Relaxed structures: In0.8125Ga0.1875As0.4375P0.5625/In0.6875Ga0.3125As0.5P0.5 on InP(001)

Each layer is strained to the substrate's lattice, and an alloy is one quasirandom cell.

A superlattice of the two layers (As25Ga10In38P23), relaxed in r2SCAN:
96
Lattice="8.3226 0 0 0 8.3226 0 0 0 35.1024" pbc="T T T"
In 4.248 4.194 0.83
In 8.22 4.234 0.821
In 4.204 8.301 0.776
In 8.262 8.254 0.767
As 2.071 0.009 2.257
As 2.072 4.159 2.258
P 6.234 4.253 2.408
As 6.234 8.24 2.407
In 2.06 2.085 3.843
In 6.251 2.132 3.841
In 2.12 6.244 3.784
Ga 6.193 6.192 3.766
P 4.268 6.226 5.147
As 8.215 6.229 5.159
P 4.16 2.096 5.289
P 8.314 2.1 5.335
In 4.179 4.214 6.703
In 4.221 8.273 6.654
In 8.261 8.301 6.733
In 8.31 4.193 6.781
P 2.11 4.265 8.193
P 6.216 4.258 8.217
As 2.106 8.223 8.191
P 6.212 8.225 8.218
Ga 6.188 6.239 9.537
In 2.128 2.129 9.605
In 6.197 2.08 9.556
Ga 2.139 6.192 9.569
P 4.175 6.228 10.865
As 8.313 6.228 10.854
P 4.189 2.094 11.067
As 8.297 2.093 11.072
In 4.183 8.269 12.408
In 4.222 4.217 12.45
In 8.251 4.234 12.54
In 8.301 8.252 12.503
As 2.111 0.002 13.977
As 2.102 4.16 13.96
P 6.209 4.274 14.043
As 6.21 8.213 14.058
Ga 6.187 6.183 15.446
In 2.099 2.089 15.539
In 6.229 2.135 15.452
In 2.137 6.234 15.496
As 8.209 6.219 16.844
P 8.292 2.102 16.941
P 4.284 6.207 16.861
P 4.2 2.109 16.976
In 4.235 8.28 18.324
In 8.257 0.009 18.372
In 4.193 4.201 18.431
In 8.308 4.154 18.437
P 2.088 4.18 19.85
As 2.104 8.308 19.8
As 6.224 8.236 20.003
As 6.252 4.25 20.054
In 2.117 2.109 21.307
In 2.064 6.221 21.348
In 6.213 2.059 21.488
Ga 6.272 6.266 21.458
P 8.262 6.324 22.766
As 0.066 1.983 22.901
As 4.226 6.229 22.856
As 4.098 2.094 23.005
In 0.013 4.239 24.233
Ga 0.065 8.221 24.191
Ga 4.098 8.274 24.245
Ga 4.148 4.209 24.299
As 6.257 8.303 25.477
P 6.155 4.179 25.559
P 2.167 4.282 25.63
P 2.07 8.186 25.551
In 2.067 2.056 26.934
In 6.266 2.103 26.987
Ga 2.1 6.25 26.973
In 6.222 6.221 27.038
P 0.125 6.229 28.317
P 0.015 2.095 28.434
P 4.035 6.251 28.368
As 4.156 2.073 28.499
In 0.022 8.284 29.818
In 0.064 4.202 29.861
In 4.098 4.253 29.934
In 4.143 8.232 29.937
P 2.055 4.181 31.419
As 6.267 4.3 31.403
As 6.281 8.185 31.425
As 2.043 8.321 31.446
In 6.251 2.087 32.807
In 2.064 2.143 32.916
In 2.013 6.198 32.94
Ga 6.301 6.235 32.913
As 4.267 6.228 34.302
P 8.2 6.224 34.338
As 4.201 2.104 34.393
As 8.274 2.101 34.431
